Relaxed surfaces of SnFBr (P21/c)

Miller indices refer to the conventional cell with roughly a = 12.7 Å, b = 4.5 Å, c = 12.6 Å, beta = 119.8°. A slab's termination, or an adsorbate's site, needn't be the most stable one. Unless it was free, the lattice is the bulk crystal's, which may come from another functional.

A (100) slab (8 Br, 8 F and 8 Sn atoms), relaxed in r2SCAN with the first 12 atoms held:
24
Lattice="4.4685 0 0 0 12.6447 0 0 0 22.824" pbc="T T F"
F 1.136 0.618 8.908
F 1.098 6.94 8.908
Sn 3.134 1.308 9.535
Sn 3.569 7.631 9.535
Br 1.161 3.822 10.181
Br 1.074 10.144 10.181
Br 1.059 0.666 12.637
Br 1.175 6.988 12.637
Sn 3.154 4.48 13.287
Sn 3.548 10.802 13.287
F 1.156 3.785 13.908
F 1.078 10.107 13.908
Br 3.286 2.519 7.159
Br 3.417 8.841 7.159
Sn 1.335 5.018 7.806
Sn 0.899 11.34 7.806
F 3.33 5.715 8.411
F 3.372 12.037 8.411
F 3.387 2.564 14.41
F 3.316 8.886 14.41
Sn 0.915 1.864 15.013
Sn 1.319 8.187 15.013
Br 3.291 5.691 15.664
Br 3.412 12.013 15.664
